Relaxed structures from a DFT study of SiCl3F adsorbed on Mo/Si-terminated tetragonal MoSi2(110)

They can include metastable forms and reference structures, such as a clean host or a free molecule. Learned potentials proposed many of the starting structures, and made any amorphous part.

A slab (Cl3FMo28Si57), relaxed in rev-vdW-DF2 with the first 42 atoms held:
89
Lattice="12.0174 0 0 -6.0044 10.4182 0 0 0 25" pbc="T T F"
Si 10.746 0.245 6
Mo 8.155 0.744 6
Si 5.564 1.243 6
Si 3.021 1.733 6
Mo 0.43 2.232 6
Si 9.857 2.732 6
Si 7.314 3.222 6
Mo 4.723 3.721 6
Si 2.132 4.22 6
Si -0.411 4.71 6
Mo -3.002 5.209 6
Si 6.424 5.708 6
Si 3.881 6.198 6
Mo 1.29 6.697 6
Si -1.301 7.197 6
Si -3.844 7.686 6
Mo 5.583 8.186 6
Si 2.992 8.685 6
Si 0.449 9.175 6
Mo -2.142 9.674 6
Si -4.733 10.173 6
Mo 0 0 8.274
Si 9.426 0.499 8.274
Si 6.884 0.989 8.274
Mo 4.293 1.488 8.274
Si 1.702 1.988 8.274
Si -0.841 2.477 8.274
Mo 8.585 2.977 8.274
Si 5.994 3.476 8.274
Si 3.451 3.966 8.274
Mo 0.86 4.465 8.274
Si -1.731 4.964 8.274
Si 7.744 5.454 8.274
Mo 5.153 5.953 8.274
Si 2.562 6.452 8.274
Si 0.019 6.942 8.274
Mo -2.572 7.441 8.274
Si 6.854 7.941 8.274
Si 4.312 8.431 8.274
Mo 1.721 8.93 8.274
Si -0.871 9.429 8.274
Si -3.413 9.919 8.274
Mo 8.15 0.734 10.52
Mo 0.432 2.224 10.523
Mo 4.728 3.726 10.522
Mo -2.997 5.21 10.511
Mo 1.289 6.713 10.521
Mo -2.141 9.671 10.514
Si 10.757 0.243 10.575
Si 5.566 1.242 10.563
Si 3.019 1.731 10.567
Si 9.86 2.733 10.562
Si 7.314 3.223 10.567
Si 2.134 4.219 10.556
Si -0.41 4.711 10.56
Si 6.431 5.703 10.574
Si 3.89 6.198 10.576
Si -1.299 7.196 10.57
Si -3.841 7.685 10.56
Mo 5.583 8.186 10.551
Si 2.986 8.686 10.594
Si 0.439 9.178 10.572
Si -4.725 10.175 10.576
Mo 4.298 1.487 12.711
Mo 8.589 2.971 12.713
Mo 0.866 4.474 12.704
Mo -2.579 7.435 12.721
Mo 0.007 0.029 12.78
Si 9.408 0.52 12.766
Si 6.903 1.011 12.819
Si 1.685 2.015 12.823
Si -0.815 2.511 12.816
Si 5.973 3.451 12.824
Si 3.464 3.934 12.813
Si -1.752 4.969 12.823
Si 7.773 5.442 12.813
Mo 5.15 5.923 12.776
Si 2.534 6.436 12.771
Si 0.032 6.925 12.823
Si 6.856 7.94 12.791
Mo 1.709 8.935 12.78
Si -0.904 9.425 12.83
Si -3.374 9.92 12.823
Si 4.312 8.435 12.947
Cl 4.931 6.194 15.317
Cl 5.702 10.295 15.323
Si 4.27 8.444 15.366
Cl 2.012 8.874 15.362
F 4.332 8.427 16.979

A slab (Cl3FMo28Si57), relaxed in rev-vdW-DF2 with the first 42 atoms held:
89
Lattice="12.0174 0 0 -6.0044 10.4182 0 0 0 25" pbc="T T F"
Si 10.746 0.245 6
Mo 8.155 0.744 6
Si 5.564 1.243 6
Si 3.021 1.733 6
Mo 0.43 2.232 6
Si 9.857 2.732 6
Si 7.314 3.222 6
Mo 4.723 3.721 6
Si 2.132 4.22 6
Si -0.411 4.71 6
Mo -3.002 5.209 6
Si 6.424 5.708 6
Si 3.881 6.198 6
Mo 1.29 6.697 6
Si -1.301 7.197 6
Si -3.844 7.686 6
Mo 5.583 8.186 6
Si 2.992 8.685 6
Si 0.449 9.175 6
Mo -2.142 9.674 6
Si -4.733 10.173 6
Mo 0 0 8.274
Si 9.426 0.499 8.274
Si 6.884 0.989 8.274
Mo 4.293 1.488 8.274
Si 1.702 1.988 8.274
Si -0.841 2.477 8.274
Mo 8.585 2.977 8.274
Si 5.994 3.476 8.274
Si 3.451 3.966 8.274
Mo 0.86 4.465 8.274
Si -1.731 4.964 8.274
Si 7.744 5.454 8.274
Mo 5.153 5.953 8.274
Si 2.562 6.452 8.274
Si 0.019 6.942 8.274
Mo -2.572 7.441 8.274
Si 6.854 7.941 8.274
Si 4.312 8.431 8.274
Mo 1.721 8.93 8.274
Si -0.871 9.429 8.274
Si -3.413 9.919 8.274
Mo 8.15 0.745 10.517
Mo 0.427 2.234 10.517
Mo 4.724 3.72 10.515
Mo -3.004 5.213 10.509
Mo 5.585 8.181 10.516
Mo -2.146 9.673 10.513
Si 10.743 0.241 10.554
Si 5.565 1.243 10.569
Si 3.021 1.733 10.56
Si 9.861 2.735 10.562
Si 7.312 3.225 10.56
Si 2.127 4.225 10.586
Si -0.418 4.709 10.569
Si 6.427 5.706 10.568
Si 3.881 6.197 10.589
Mo 1.289 6.698 10.55
Si -1.3 7.197 10.56
Si -3.844 7.686 10.57
Si 2.986 8.681 10.588
Si 0.442 9.18 10.569
Si -4.732 10.169 10.562
Mo 4.289 1.488 12.718
Mo 8.587 2.989 12.707
Mo 5.169 5.947 12.729
Mo -2.562 7.44 12.72
Mo 6.006 10.407 12.707
Si 9.422 0.545 12.795
Si 6.91 1.027 12.818
Si 1.681 1.938 12.794
Si -0.825 2.441 12.819
Si 5.981 3.47 12.821
Si 3.489 3.971 12.8
Mo 0.861 4.406 12.77
Si -1.75 4.964 12.806
Si 7.769 5.46 12.821
Si 0.04 6.938 12.809
Si 6.842 7.936 12.824
Si 4.343 8.41 12.802
Mo 1.739 8.984 12.77
Si -0.887 9.435 12.809
Si -3.389 9.911 12.82
Si 2.563 6.449 13.096
Cl 2.246 8.924 15.249
Cl 1.358 4.262 15.25
Si 1.91 6.571 15.403
Cl -0.078 6.951 16.021
F 2.809 6.4 16.726
